Relaxed structures from a DFT study of octafluorocyclobutane adsorbed on Ir(111), with a quarter layer of O in fcc hollows (2×2)

They can include metastable forms and reference structures, such as a clean host or a free molecule. Learned potentials proposed many of the starting structures, and made any amorphous part.

A slab (C4F8Ir64O4), relaxed in r2SCAN+rVV10 with the first 32 atoms held:
80
Lattice="10.8437 0 0 -5.4218 9.3909 0 0 0 29" pbc="T T F"
Ir 0 1.565 5
Ir 2.711 1.565 5
Ir 5.422 1.565 5
Ir 8.133 1.565 5
Ir -1.355 3.913 5
Ir 1.355 3.913 5
Ir 4.066 3.913 5
Ir 6.777 3.913 5
Ir -2.711 6.261 5
Ir 0 6.261 5
Ir 2.711 6.261 5
Ir 5.422 6.261 5
Ir -4.066 8.608 5
Ir -1.355 8.608 5
Ir 1.355 8.608 5
Ir 4.066 8.608 5
Ir 1.355 0.783 7.213
Ir 4.066 0.783 7.213
Ir 6.777 0.783 7.213
Ir 9.488 0.783 7.213
Ir 0 3.13 7.213
Ir 2.711 3.13 7.213
Ir 5.422 3.13 7.213
Ir 8.133 3.13 7.213
Ir -1.355 5.478 7.213
Ir 1.355 5.478 7.213
Ir 4.066 5.478 7.213
Ir 6.777 5.478 7.213
Ir -2.711 7.826 7.213
Ir 0 7.826 7.213
Ir 2.711 7.826 7.213
Ir 5.422 7.826 7.213
Ir -1.351 2.349 9.383
Ir 1.358 2.346 9.395
Ir 4.071 2.349 9.383
Ir 6.782 2.346 9.395
Ir -2.703 4.691 9.379
Ir 0.001 4.691 9.383
Ir 2.719 4.691 9.38
Ir 5.423 4.692 9.384
Ir -4.062 7.045 9.384
Ir -1.352 7.04 9.394
Ir 1.36 7.045 9.384
Ir 4.07 7.041 9.397
Ir -5.414 9.386 9.38
Ir -2.71 9.386 9.383
Ir 0.008 9.386 9.38
Ir 2.712 9.387 9.384
Ir 0.06 1.6 11.634
Ir 2.64 1.607 11.629
Ir 5.489 1.605 11.627
Ir 8.07 1.602 11.635
Ir 1.355 3.845 11.634
Ir 6.778 3.844 11.634
Ir -1.354 3.912 11.56
Ir 4.068 3.912 11.561
Ir -2.651 6.294 11.633
Ir -0.063 6.296 11.635
Ir 2.771 6.295 11.634
Ir 5.358 6.297 11.636
Ir -1.355 8.531 11.627
Ir 4.066 8.539 11.634
Ir -4.064 8.608 11.562
Ir 1.356 8.608 11.562
O 4.066 0.782 12.803
O 9.488 0.784 12.829
O 1.353 5.479 12.829
O 6.777 5.478 12.829
F 2.179 0.569 14.894
F 5.954 1.018 14.931
F 3.842 2.691 14.863
F -1.13 8.3 14.97
C 2.946 0.695 15.982
C 5.159 0.959 16.004
C 3.921 1.933 15.962
C -1.238 9.112 16.026
F 3.819 2.702 17.049
F 2.187 0.637 17.079
F 5.889 1.079 17.115
F -1.164 8.399 17.153

A slab (C4F8Ir64O4), relaxed in r2SCAN+rVV10 with the first 32 atoms held:
80
Lattice="10.8437 0 0 -5.4218 9.3909 0 0 0 29" pbc="T T F"
Ir 0 1.565 5
Ir 2.711 1.565 5
Ir 5.422 1.565 5
Ir 8.133 1.565 5
Ir -1.355 3.913 5
Ir 1.355 3.913 5
Ir 4.066 3.913 5
Ir 6.777 3.913 5
Ir -2.711 6.261 5
Ir 0 6.261 5
Ir 2.711 6.261 5
Ir 5.422 6.261 5
Ir -4.066 8.608 5
Ir -1.355 8.608 5
Ir 1.355 8.608 5
Ir 4.066 8.608 5
Ir 1.355 0.783 7.213
Ir 4.066 0.783 7.213
Ir 6.777 0.783 7.213
Ir 9.488 0.783 7.213
Ir 0 3.13 7.213
Ir 2.711 3.13 7.213
Ir 5.422 3.13 7.213
Ir 8.133 3.13 7.213
Ir -1.355 5.478 7.213
Ir 1.355 5.478 7.213
Ir 4.066 5.478 7.213
Ir 6.777 5.478 7.213
Ir -2.711 7.826 7.213
Ir 0 7.826 7.213
Ir 2.711 7.826 7.213
Ir 5.422 7.826 7.213
Ir -1.351 2.349 9.383
Ir 1.358 2.346 9.395
Ir 4.071 2.349 9.383
Ir 6.782 2.346 9.395
Ir -2.702 4.691 9.379
Ir 0.001 4.691 9.383
Ir 2.719 4.691 9.38
Ir 5.423 4.692 9.384
Ir -4.062 7.044 9.384
Ir -1.352 7.04 9.395
Ir 1.36 7.045 9.384
Ir 4.07 7.041 9.397
Ir -5.414 9.386 9.381
Ir -2.71 9.387 9.383
Ir 0.008 9.386 9.38
Ir 2.712 9.386 9.384
Ir 0.06 1.6 11.634
Ir 2.64 1.606 11.629
Ir 5.49 1.604 11.627
Ir 8.07 1.602 11.636
Ir 1.355 3.844 11.634
Ir 6.778 3.845 11.633
Ir -1.354 3.912 11.56
Ir 4.068 3.911 11.561
Ir -2.651 6.295 11.634
Ir -0.063 6.296 11.636
Ir 2.771 6.295 11.634
Ir 5.359 6.297 11.636
Ir -1.355 8.53 11.628
Ir 4.066 8.539 11.634
Ir -4.064 8.608 11.562
Ir 1.356 8.608 11.561
O 4.065 0.785 12.802
O 9.488 0.784 12.829
O 1.354 5.478 12.829
O 6.777 5.478 12.829
F 2.419 1.808 14.947
F 5.019 2.473 14.876
F -2.332 8.596 14.925
F 0.283 9.256 14.881
C 5.042 0.272 15.967
C 3.124 1.406 16.009
C 4.649 1.799 15.969
C -1.907 9.271 15.998
F 2.507 1.786 17.131
F 5.058 2.45 17.061
F -2.264 8.623 17.109
F 0.281 9.289 17.066

A slab (C4F8Ir64O4), relaxed in r2SCAN+rVV10 with the first 32 atoms held:
80
Lattice="10.8437 0 0 -5.4218 9.3909 0 0 0 29" pbc="T T F"
Ir 0 1.565 5
Ir 2.711 1.565 5
Ir 5.422 1.565 5
Ir 8.133 1.565 5
Ir -1.355 3.913 5
Ir 1.355 3.913 5
Ir 4.066 3.913 5
Ir 6.777 3.913 5
Ir -2.711 6.261 5
Ir 0 6.261 5
Ir 2.711 6.261 5
Ir 5.422 6.261 5
Ir -4.066 8.608 5
Ir -1.355 8.608 5
Ir 1.355 8.608 5
Ir 4.066 8.608 5
Ir 1.355 0.783 7.213
Ir 4.066 0.783 7.213
Ir 6.777 0.783 7.213
Ir 9.488 0.783 7.213
Ir 0 3.13 7.213
Ir 2.711 3.13 7.213
Ir 5.422 3.13 7.213
Ir 8.133 3.13 7.213
Ir -1.355 5.478 7.213
Ir 1.355 5.478 7.213
Ir 4.066 5.478 7.213
Ir 6.777 5.478 7.213
Ir -2.711 7.826 7.213
Ir 0 7.826 7.213
Ir 2.711 7.826 7.213
Ir 5.422 7.826 7.213
Ir -1.352 2.349 9.383
Ir 1.359 2.346 9.396
Ir 4.071 2.35 9.383
Ir 6.78 2.345 9.399
Ir -2.703 4.69 9.379
Ir 0.001 4.691 9.383
Ir 2.719 4.691 9.38
Ir 5.423 4.691 9.383
Ir -4.062 7.044 9.384
Ir -1.352 7.041 9.396
Ir 1.36 7.044 9.384
Ir 4.07 7.041 9.397
Ir -5.414 9.386 9.38
Ir -2.71 9.387 9.383
Ir 0.009 9.386 9.38
Ir 2.712 9.387 9.384
Ir 0.06 1.601 11.631
Ir 2.649 1.603 11.627
Ir 5.481 1.599 11.635
Ir 8.07 1.601 11.637
Ir 1.356 3.844 11.632
Ir 6.777 3.846 11.635
Ir -1.354 3.912 11.56
Ir 4.068 3.912 11.561
Ir -2.65 6.293 11.63
Ir -0.063 6.296 11.635
Ir 2.771 6.295 11.634
Ir 5.359 6.296 11.634
Ir -1.352 8.538 11.626
Ir 4.066 8.539 11.633
Ir -4.064 8.608 11.56
Ir 1.357 8.608 11.561
O 4.06 0.778 12.831
O 9.492 0.782 12.829
O 1.355 5.478 12.828
O 6.778 5.484 12.831
F -4.105 8.666 14.464
F 2.129 1.811 14.855
F -2.04 8.053 14.897
C -3.066 8.784 15.318
C 2.653 0.896 15.672
F 3.959 1.121 15.851
C -3.52 8.541 16.801
C 1.895 0.702 17.035
F 0.656 1.207 16.99
F 6.158 7.919 16.958
F -2.566 7.931 17.515
F 2.531 1.132 18.123

A slab (C4F8Ir64O4), relaxed in r2SCAN+rVV10 with the first 32 atoms held:
80
Lattice="10.8437 0 0 -5.4218 9.3909 0 0 0 29" pbc="T T F"
Ir 0 1.565 5
Ir 2.711 1.565 5
Ir 5.422 1.565 5
Ir 8.133 1.565 5
Ir -1.355 3.913 5
Ir 1.355 3.913 5
Ir 4.066 3.913 5
Ir 6.777 3.913 5
Ir -2.711 6.261 5
Ir 0 6.261 5
Ir 2.711 6.261 5
Ir 5.422 6.261 5
Ir -4.066 8.608 5
Ir -1.355 8.608 5
Ir 1.355 8.608 5
Ir 4.066 8.608 5
Ir 1.355 0.783 7.213
Ir 4.066 0.783 7.213
Ir 6.777 0.783 7.213
Ir 9.488 0.783 7.213
Ir 0 3.13 7.213
Ir 2.711 3.13 7.213
Ir 5.422 3.13 7.213
Ir 8.133 3.13 7.213
Ir -1.355 5.478 7.213
Ir 1.355 5.478 7.213
Ir 4.066 5.478 7.213
Ir 6.777 5.478 7.213
Ir -2.711 7.826 7.213
Ir 0 7.826 7.213
Ir 2.711 7.826 7.213
Ir 5.422 7.826 7.213
Ir -1.351 2.349 9.383
Ir 1.359 2.345 9.399
Ir 4.07 2.349 9.383
Ir 6.781 2.346 9.397
Ir -2.703 4.691 9.38
Ir 0.001 4.691 9.383
Ir 2.719 4.691 9.38
Ir 5.423 4.691 9.384
Ir -4.062 7.044 9.384
Ir -1.352 7.041 9.396
Ir 1.36 7.045 9.384
Ir 4.071 7.041 9.396
Ir -5.413 9.386 9.38
Ir -2.71 9.387 9.384
Ir 0.007 9.387 9.379
Ir 2.712 9.387 9.383
Ir 0.058 1.598 11.635
Ir 2.649 1.6 11.637
Ir 5.481 1.601 11.631
Ir 8.071 1.602 11.632
Ir 1.355 3.842 11.635
Ir 6.777 3.843 11.634
Ir -1.354 3.912 11.561
Ir 4.067 3.912 11.561
Ir -2.65 6.296 11.633
Ir -0.063 6.296 11.631
Ir 2.771 6.294 11.629
Ir 5.358 6.298 11.635
Ir -1.355 8.54 11.63
Ir 4.067 8.54 11.63
Ir -4.065 8.607 11.561
Ir 1.357 8.607 11.559
O 4.07 0.78 12.831
O 9.483 0.78 12.832
O 1.355 5.481 12.826
O 6.777 5.479 12.828
F 6.786 0.046 14.568
F -0.285 7.346 14.81
F 3.017 7.348 14.805
C 1.366 8.833 15.761
F 1.369 5.536 15.903
C 0.261 7.737 15.972
C 2.473 7.739 15.968
C 1.369 6.739 16.47
F 6.789 0.356 16.737
F -0.692 8.036 16.849
F 3.429 8.039 16.843
F 1.371 6.625 17.805

A slab (C4F8Ir64O4), relaxed in rev-vdW-DF2 with the first 32 atoms held:
80
Lattice="10.9141 0 0 -5.4571 9.4519 0 0 0 29.1885" pbc="T T F"
Ir 0 1.575 5.033
Ir 2.729 1.575 5.033
Ir 5.457 1.575 5.033
Ir 8.186 1.575 5.033
Ir -1.364 3.938 5.033
Ir 1.364 3.938 5.033
Ir 4.092 3.938 5.033
Ir 6.821 3.938 5.033
Ir -2.729 6.302 5.033
Ir 0 6.302 5.033
Ir 2.729 6.302 5.033
Ir 5.457 6.302 5.033
Ir -4.092 8.664 5.033
Ir -1.364 8.664 5.033
Ir 1.364 8.664 5.033
Ir 4.092 8.664 5.033
Ir 1.364 0.788 7.26
Ir 4.092 0.788 7.26
Ir 6.821 0.788 7.26
Ir 9.55 0.788 7.26
Ir 0 3.15 7.26
Ir 2.729 3.15 7.26
Ir 5.457 3.15 7.26
Ir 8.186 3.15 7.26
Ir -1.364 5.514 7.26
Ir 1.364 5.514 7.26
Ir 4.092 5.514 7.26
Ir 6.821 5.514 7.26
Ir -2.729 7.877 7.26
Ir 0 7.877 7.26
Ir 2.729 7.877 7.26
Ir 5.457 7.877 7.26
Ir -1.361 2.364 9.445
Ir 4.096 2.364 9.445
Ir -2.722 4.722 9.441
Ir 0.001 4.723 9.445
Ir 2.735 4.722 9.442
Ir 5.458 4.723 9.445
Ir -4.09 7.09 9.445
Ir 1.368 7.09 9.445
Ir -5.451 9.448 9.442
Ir -2.728 9.449 9.444
Ir 0.006 9.448 9.441
Ir 2.73 9.449 9.446
Ir 1.366 2.362 9.463
Ir 6.825 2.362 9.463
Ir -1.361 7.086 9.462
Ir 4.096 7.087 9.464
Ir -1.363 3.938 11.635
Ir 4.094 3.937 11.636
Ir -4.091 8.664 11.636
Ir 1.365 8.664 11.636
Ir 0.055 1.607 11.706
Ir 2.666 1.612 11.704
Ir 5.516 1.609 11.703
Ir 8.127 1.609 11.71
Ir 1.364 3.875 11.706
Ir 6.821 3.875 11.707
Ir -2.674 6.333 11.706
Ir -0.059 6.335 11.709
Ir 2.783 6.333 11.706
Ir 5.399 6.335 11.709
Ir -1.364 8.596 11.701
Ir 4.093 8.601 11.706
O 4.091 0.788 12.907
O 9.549 0.789 12.923
O 1.363 5.514 12.923
O 6.822 5.514 12.923
F -2.521 8.602 15.103
F 2.402 1.788 15.197
F 5.043 2.317 15.239
F 0.126 9.124 15.162
C -2.099 9.214 16.226
C 4.912 0.073 16.257
C 3.046 1.314 16.28
C 4.599 1.626 16.305
F -2.534 8.539 17.305
F 2.402 1.695 17.398
F 5.009 2.222 17.439
F 0.07 9.068 17.363

A slab (C4F8Ir64O4), relaxed in vdW-DF2 with the first 32 atoms held:
80
Lattice="11.2731 0 0 -5.6365 9.7628 0 0 0 30.1484" pbc="T T F"
Ir 0 1.627 5.198
Ir 2.818 1.627 5.198
Ir 5.637 1.627 5.198
Ir 8.455 1.627 5.198
Ir -1.409 4.068 5.198
Ir 1.409 4.068 5.198
Ir 4.227 4.068 5.198
Ir 7.045 4.068 5.198
Ir -2.818 6.509 5.198
Ir 0 6.509 5.198
Ir 2.818 6.509 5.198
Ir 5.637 6.509 5.198
Ir -4.227 8.949 5.198
Ir -1.409 8.949 5.198
Ir 1.409 8.949 5.198
Ir 4.227 8.949 5.198
Ir 1.409 0.814 7.499
Ir 4.227 0.814 7.499
Ir 7.045 0.814 7.499
Ir 9.864 0.814 7.499
Ir 0 3.254 7.499
Ir 2.818 3.254 7.499
Ir 5.637 3.254 7.499
Ir 8.455 3.254 7.499
Ir -1.409 5.695 7.499
Ir 1.409 5.695 7.499
Ir 4.227 5.695 7.499
Ir 7.045 5.695 7.499
Ir -2.818 8.136 7.499
Ir 0 8.136 7.499
Ir 2.818 8.136 7.499
Ir 5.637 8.136 7.499
Ir -1.407 2.441 9.746
Ir 4.229 2.442 9.746
Ir -2.81 4.877 9.74
Ir 0.001 4.879 9.746
Ir 2.826 4.877 9.741
Ir 5.637 4.88 9.747
Ir -4.226 7.322 9.747
Ir 1.412 7.322 9.746
Ir -5.629 9.758 9.742
Ir -2.818 9.761 9.746
Ir 0.008 9.758 9.741
Ir 2.819 9.761 9.747
Ir 1.408 2.441 9.767
Ir 7.047 2.441 9.767
Ir -1.409 7.321 9.767
Ir 4.227 7.322 9.77
Ir -1.407 4.066 12.005
Ir 4.23 4.065 12.006
Ir -4.224 8.948 12.006
Ir 1.411 8.948 12.005
Ir 0.092 1.682 12.112
Ir 2.711 1.689 12.105
Ir 5.736 1.685 12.103
Ir 8.354 1.686 12.114
Ir 1.408 3.96 12.112
Ir 7.046 3.961 12.112
Ir -2.725 6.562 12.112
Ir -0.102 6.566 12.114
Ir 2.912 6.563 12.112
Ir 5.535 6.567 12.114
Ir -1.409 8.835 12.104
Ir 4.227 8.841 12.112
O 4.225 0.816 13.221
O 9.862 0.815 13.245
O 1.407 5.696 13.245
O 7.044 5.696 13.244
F 6.02 0.16 15.514
F 4.909 2.652 15.506
F 2.421 1.548 15.585
F -2.112 8.823 15.583
C 5.297 0.463 16.63
C 4.651 1.92 16.627
C 3.195 1.274 16.673
C -1.796 9.58 16.672
F 6.042 0.199 17.74
F 4.958 2.656 17.732
F 2.503 1.565 17.809
F -2.046 8.87 17.808
